Relaxed structures: Ca2AgAl7

In Ca2AgAl7, one Ag atom in 4 was replaced by Li, Mg or Pb. All runs used one cell of 40 atoms, in which the atoms and the lattice relaxed.

Ca2AgAl7 (P4mm), relaxed in PBEsol:
{"group": "P4mm", "cell": {"a": 4.182, "c": 11.586}, "sites": [["Ag", "1a", 0, 0, 0.6146], ["Al", "1a", 0, 0, 0.3966], ["Al", "1b", 0.5, 0.5, 0.1125], ["Al", "1b", 0.5, 0.5, 0.8926], ["Al", "2c", 0, 0.5, 0.2535], ["Al", "2c", 0, 0.5, 0.7509], ["Ca", "1a", 0, 0, 0.0012], ["Ca", "1b", 0.5, 0.5, 0.5022]]}

Ca2AgAl7 (P4mm), relaxed in r2SCAN+SOC:
{"group": "P4mm", "cell": {"a": 4.21, "c": 11.62}, "sites": [["Ag", "1b", 0.5, 0.5, 0.6146], ["Al", "1a", 0, 0, 0.1131], ["Al", "1a", 0, 0, 0.8922], ["Al", "1b", 0.5, 0.5, 0.3949], ["Al", "2c", 0, 0.5, 0.2529], ["Al", "2c", 0, 0.5, 0.7517], ["Ca", "1a", 0, 0, 0.5033], ["Ca", "1b", 0.5, 0.5, 0.0012]]}

Ca2AgAl7 (P4mm), relaxed in HSE06:
{"group": "P4mm", "cell": {"a": 4.212, "c": 11.683}, "sites": [["Ag", "1a", 0, 0, 0.614], ["Al", "1a", 0, 0, 0.394], ["Al", "1b", 0.5, 0.5, 0.1128], ["Al", "1b", 0.5, 0.5, 0.893], ["Al", "2c", 0, 0.5, 0.2523], ["Al", "2c", 0, 0.5, 0.7529], ["Ca", "1a", 0, 0, 0.0017], ["Ca", "1b", 0.5, 0.5, 0.5024]]}

Li substituting for Ag in Ca2AgAl7 (P4mm), 1 in 4, relaxed in r2SCAN:
{"group": "I4mm", "cell": {"a": 8.404, "c": 23.325}, "sites": [["Ag", "2a", 0, 0, 0.6926], ["Ag", "4b", 0, 0.5, 0.1927], ["Al", "2a", 0, 0, 0.3041], ["Al", "2a", 0, 0, 0.8024], ["Al", "4b", 0, 0.5, 0.3026], ["Al", "8c", 0.249, 0.249, 0.9436], ["Al", "8c", 0.2497, 0.2497, 0.5536], ["Al", "8d", 0, 0.2484, 0.1237], ["Al", "8d", 0, 0.2498, 0.8733], ["Al", "8d", 0, 0.2498, 0.6237], ["Al", "8d", 0, 0.2508, 0.3742], ["Ca", "2a", 0, 0, 0.0002], ["Ca", "2a", 0, 0, 0.4975], ["Ca", "4b", 0, 0.5, 0.4997], ["Ca", "8c", 0.2493, 0.2493, 0.7486], ["Li", "2a", 0, 0, 0.1937]]}

Li substituting for Ag in Ca2AgAl7 (P4mm), 1 in 4, relaxed in PBEsol:
{"group": "I4mm", "cell": {"a": 8.35, "c": 23.237}, "sites": [["Ag", "2a", 0, 0, 0.6925], ["Ag", "4b", 0, 0.5, 0.1926], ["Al", "2a", 0, 0, 0.3029], ["Al", "2a", 0, 0, 0.8014], ["Al", "4b", 0, 0.5, 0.3016], ["Al", "8c", 0.2489, 0.2489, 0.9439], ["Al", "8c", 0.2498, 0.2498, 0.5535], ["Al", "8d", 0, 0.2477, 0.1243], ["Al", "8d", 0, 0.2498, 0.8729], ["Al", "8d", 0, 0.25, 0.6241], ["Al", "8d", 0, 0.2508, 0.3739], ["Ca", "2a", 0, 0, 0.0002], ["Ca", "2a", 0, 0, 0.4976], ["Ca", "4b", 0, 0.5, 0.4997], ["Ca", "8c", 0.2493, 0.2493, 0.7491], ["Li", "2a", 0, 0, 0.1939]]}

Li substituting for Ag in Ca2AgAl7 (P4mm), 1 in 4, relaxed in r2SCAN+SOC:
{"group": "I4mm", "cell": {"a": 8.406, "c": 23.311}, "sites": [["Ag", "2a", 0, 0, 0.6925], ["Ag", "4b", 0, 0.5, 0.1926], ["Al", "2a", 0, 0, 0.3041], ["Al", "2a", 0, 0, 0.8024], ["Al", "4b", 0, 0.5, 0.3026], ["Al", "8c", 0.249, 0.249, 0.9436], ["Al", "8c", 0.2497, 0.2497, 0.5536], ["Al", "8d", 0, 0.2485, 0.1237], ["Al", "8d", 0, 0.2498, 0.8733], ["Al", "8d", 0, 0.2499, 0.6237], ["Al", "8d", 0, 0.2508, 0.3742], ["Ca", "2a", 0, 0, 0.0002], ["Ca", "2a", 0, 0, 0.4975], ["Ca", "4b", 0, 0.5, 0.4997], ["Ca", "8c", 0.2493, 0.2493, 0.7486], ["Li", "2a", 0, 0, 0.1937]]}

Li substituting for Ag in Ca2AgAl7 (P4mm), 1 in 4, relaxed in HSE06:
{"group": "I4mm", "cell": {"a": 8.412, "c": 23.423}, "sites": [["Ag", "2a", 0, 0, 0.6927], ["Ag", "4b", 0, 0.5, 0.1929], ["Al", "2a", 0, 0, 0.3041], ["Al", "2a", 0, 0, 0.8027], ["Al", "4b", 0, 0.5, 0.3031], ["Al", "8c", 0.2491, 0.2491, 0.9437], ["Al", "8c", 0.2499, 0.2499, 0.5533], ["Al", "8d", 0, 0.2477, 0.1234], ["Al", "8d", 0, 0.2498, 0.8735], ["Al", "8d", 0, 0.25, 0.623], ["Al", "8d", 0, 0.2506, 0.3744], ["Ca", "2a", 0, 0, 0.4975], ["Ca", "2a", 0, 0, 0.9997], ["Ca", "4b", 0, 0.5, 0.4995], ["Ca", "8c", 0.2496, 0.2496, 0.7489], ["Li", "2a", 0, 0, 0.194]]}

Mg substituting for Ag in Ca2AgAl7 (P4mm), 1 in 4, relaxed in r2SCAN:
{"group": "I4mm", "cell": {"a": 8.458, "c": 23.297}, "sites": [["Ag", "2a", 0, 0, 0.6932], ["Ag", "4b", 0, 0.5, 0.1932], ["Al", "2a", 0, 0, 0.3073], ["Al", "2a", 0, 0, 0.8034], ["Al", "4b", 0, 0.5, 0.3028], ["Al", "8c", 0.2472, 0.2472, 0.5533], ["Al", "8c", 0.249, 0.249, 0.9433], ["Al", "8d", 0, 0.2483, 0.6244], ["Al", "8d", 0, 0.2503, 0.8736], ["Al", "8d", 0, 0.2536, 0.3747], ["Al", "8d", 0, 0.2604, 0.1208], ["Ca", "2a", 0, 0, 0.0011], ["Ca", "2a", 0, 0, 0.4964], ["Ca", "4b", 0, 0.5, 0.4989], ["Ca", "8c", 0.246, 0.246, 0.7497], ["Mg", "2a", 0, 0, 0.1923]]}

Mg substituting for Ag in Ca2AgAl7 (P4mm), 1 in 4, relaxed in PBEsol:
{"group": "I4mm", "cell": {"a": 8.403, "c": 23.225}, "sites": [["Ag", "2a", 0, 0, 0.6935], ["Ag", "4b", 0, 0.5, 0.193], ["Al", "2a", 0, 0, 0.3071], ["Al", "2a", 0, 0, 0.8026], ["Al", "4b", 0, 0.5, 0.3019], ["Al", "8c", 0.2465, 0.2465, 0.5531], ["Al", "8c", 0.2486, 0.2486, 0.9435], ["Al", "8d", 0, 0.2481, 0.6251], ["Al", "8d", 0, 0.25, 0.8732], ["Al", "8d", 0, 0.2539, 0.3745], ["Al", "8d", 0, 0.2596, 0.1209], ["Ca", "2a", 0, 0, 0.0011], ["Ca", "2a", 0, 0, 0.4955], ["Ca", "4b", 0, 0.5, 0.4985], ["Ca", "8c", 0.2463, 0.2463, 0.7505], ["Mg", "2a", 0, 0, 0.1929]]}

Mg substituting for Ag in Ca2AgAl7 (P4mm), 1 in 4, relaxed in r2SCAN+SOC:
{"group": "I4mm", "cell": {"a": 8.459, "c": 23.283}, "sites": [["Ag", "2a", 0, 0, 0.6932], ["Ag", "4b", 0, 0.5, 0.1932], ["Al", "2a", 0, 0, 0.3074], ["Al", "2a", 0, 0, 0.8034], ["Al", "4b", 0, 0.5, 0.3028], ["Al", "8c", 0.2471, 0.2471, 0.5534], ["Al", "8c", 0.249, 0.249, 0.9433], ["Al", "8d", 0, 0.2483, 0.6245], ["Al", "8d", 0, 0.2502, 0.8736], ["Al", "8d", 0, 0.2536, 0.3747], ["Al", "8d", 0, 0.2604, 0.1208], ["Ca", "2a", 0, 0, 0.0011], ["Ca", "2a", 0, 0, 0.4963], ["Ca", "4b", 0, 0.5, 0.4988], ["Ca", "8c", 0.246, 0.246, 0.7497], ["Mg", "2a", 0, 0, 0.1923]]}

Mg substituting for Ag in Ca2AgAl7 (P4mm), 1 in 4, relaxed in HSE06:
{"group": "I4mm", "cell": {"a": 8.468, "c": 23.386}, "sites": [["Ag", "2a", 0, 0, 0.6935], ["Ag", "4b", 0, 0.5, 0.1934], ["Al", "2a", 0, 0, 0.3073], ["Al", "2a", 0, 0, 0.8039], ["Al", "4b", 0, 0.5, 0.3032], ["Al", "8c", 0.2472, 0.2472, 0.5531], ["Al", "8c", 0.2492, 0.2492, 0.9434], ["Al", "8d", 0, 0.2483, 0.6239], ["Al", "8d", 0, 0.2503, 0.8739], ["Al", "8d", 0, 0.2534, 0.3748], ["Al", "8d", 0, 0.2603, 0.1203], ["Ca", "2a", 0, 0, 0.0008], ["Ca", "2a", 0, 0, 0.4964], ["Ca", "4b", 0, 0.5, 0.4988], ["Ca", "8c", 0.2461, 0.2461, 0.75], ["Mg", "2a", 0, 0, 0.1922]]}

Pb substituting for Ag in Ca2AgAl7 (P4mm), 1 in 4, relaxed in r2SCAN:
{"group": "I4mm", "cell": {"a": 8.538, "c": 23.049}, "sites": [["Ag", "2a", 0, 0, 0.694], ["Ag", "4b", 0, 0.5, 0.1936], ["Al", "2a", 0, 0, 0.3102], ["Al", "2a", 0, 0, 0.8045], ["Al", "4b", 0, 0.5, 0.3028], ["Al", "8c", 0.2467, 0.2467, 0.5538], ["Al", "8c", 0.2493, 0.2493, 0.9426], ["Al", "8d", 0, 0.2472, 0.6256], ["Al", "8d", 0, 0.2508, 0.8738], ["Al", "8d", 0, 0.2557, 0.3746], ["Al", "8d", 0, 0.2725, 0.1194], ["Ca", "2a", 0, 0, 0.4978], ["Ca", "2a", 0, 0, 0.9998], ["Ca", "4b", 0, 0.5, 0.4955], ["Ca", "8c", 0.2451, 0.2451, 0.7507], ["Pb", "2a", 0, 0, 0.1905]]}

Pb substituting for Ag in Ca2AgAl7 (P4mm), 1 in 4, relaxed in PBEsol:
{"group": "I4mm", "cell": {"a": 8.478, "c": 23.026}, "sites": [["Ag", "2a", 0, 0, 0.6944], ["Ag", "4b", 0, 0.5, 0.1936], ["Al", "2a", 0, 0, 0.3096], ["Al", "2a", 0, 0, 0.8038], ["Al", "4b", 0, 0.5, 0.302], ["Al", "8c", 0.2457, 0.2457, 0.5535], ["Al", "8c", 0.249, 0.249, 0.943], ["Al", "8d", 0, 0.2472, 0.6264], ["Al", "8d", 0, 0.251, 0.8735], ["Al", "8d", 0, 0.256, 0.3745], ["Al", "8d", 0, 0.2728, 0.1192], ["Ca", "2a", 0, 0, 0.0003], ["Ca", "2a", 0, 0, 0.4968], ["Ca", "4b", 0, 0.5, 0.4956], ["Ca", "8c", 0.2456, 0.2456, 0.7512], ["Pb", "2a", 0, 0, 0.1905]]}

Pb substituting for Ag in Ca2AgAl7 (P4mm), 1 in 4, relaxed in r2SCAN+SOC:
{"group": "I4mm", "cell": {"a": 8.536, "c": 23.042}, "sites": [["Ag", "2a", 0, 0, 0.6939], ["Ag", "4b", 0, 0.5, 0.1935], ["Al", "2a", 0, 0, 0.3102], ["Al", "2a", 0, 0, 0.8043], ["Al", "4b", 0, 0.5, 0.3027], ["Al", "8c", 0.2469, 0.2469, 0.5539], ["Al", "8c", 0.2492, 0.2492, 0.9426], ["Al", "8d", 0, 0.2473, 0.6256], ["Al", "8d", 0, 0.2507, 0.8738], ["Al", "8d", 0, 0.2557, 0.3746], ["Al", "8d", 0, 0.2719, 0.1196], ["Ca", "2a", 0, 0, 0.498], ["Ca", "2a", 0, 0, 0.9998], ["Ca", "4b", 0, 0.5, 0.4956], ["Ca", "8c", 0.2453, 0.2453, 0.7506], ["Pb", "2a", 0, 0, 0.1908]]}

Pb substituting for Ag in Ca2AgAl7 (P4mm), 1 in 4, relaxed in HSE06:
{"group": "I4mm", "cell": {"a": 8.553, "c": 23.129}, "sites": [["Ag", "2a", 0, 0, 0.6943], ["Ag", "4b", 0, 0.5, 0.1939], ["Al", "2a", 0, 0, 0.3097], ["Al", "2a", 0, 0, 0.805], ["Al", "4b", 0, 0.5, 0.3032], ["Al", "8c", 0.2467, 0.2467, 0.5536], ["Al", "8c", 0.2496, 0.2496, 0.9427], ["Al", "8d", 0, 0.2471, 0.6252], ["Al", "8d", 0, 0.2509, 0.8742], ["Al", "8d", 0, 0.2552, 0.3746], ["Al", "8d", 0, 0.2731, 0.1191], ["Ca", "2a", 0, 0, 0.4979], ["Ca", "2a", 0, 0, 0.9997], ["Ca", "4b", 0, 0.5, 0.4954], ["Ca", "8c", 0.245, 0.245, 0.7511], ["Pb", "2a", 0, 0, 0.1899]]}
